Relaxed surfaces of ZrN (Fm-3m)

Miller indices refer to the conventional cell with roughly a = 4.6 Å. A slab's termination, or an adsorbate's site, needn't be the most stable one. Unless it was free, the lattice is the bulk crystal's, which may come from another functional.

A (100) slab with C added as an adsorbate (CN16Zr16), relaxed in RPBE with the first 16 atoms held:
33
Lattice="6.5316 0 0 0 6.5316 0 0 0 21.9278" pbc="T T F"
N 1.633 1.633 6.203
N 4.899 1.633 6.203
N 1.633 4.899 6.203
N 4.899 4.899 6.203
Zr 0 0 6.367
Zr 3.266 0 6.367
Zr 0 3.266 6.367
Zr 3.266 3.266 6.367
N 0 0 8.529
N 3.266 0 8.529
N 0 3.266 8.529
N 3.266 3.266 8.529
Zr 1.633 1.633 8.583
Zr 4.899 1.633 8.583
Zr 1.633 4.899 8.583
Zr 4.899 4.899 8.583
Zr 0 0 10.828
Zr 3.266 0 10.799
Zr 0 3.266 10.802
Zr 3.266 3.266 10.828
N 1.648 1.618 10.961
N 4.883 1.618 10.961
N 1.648 4.914 10.961
N 4.883 4.914 10.961
N 0 3.264 12.859
N 0 0 13.166
Zr 1.613 1.653 13.179
Zr 4.918 1.653 13.179
N 3.266 3.266 13.166
Zr 1.612 4.878 13.179
Zr 4.92 4.878 13.179
N 3.266 6.53 13.246
C 0 3.263 14.255
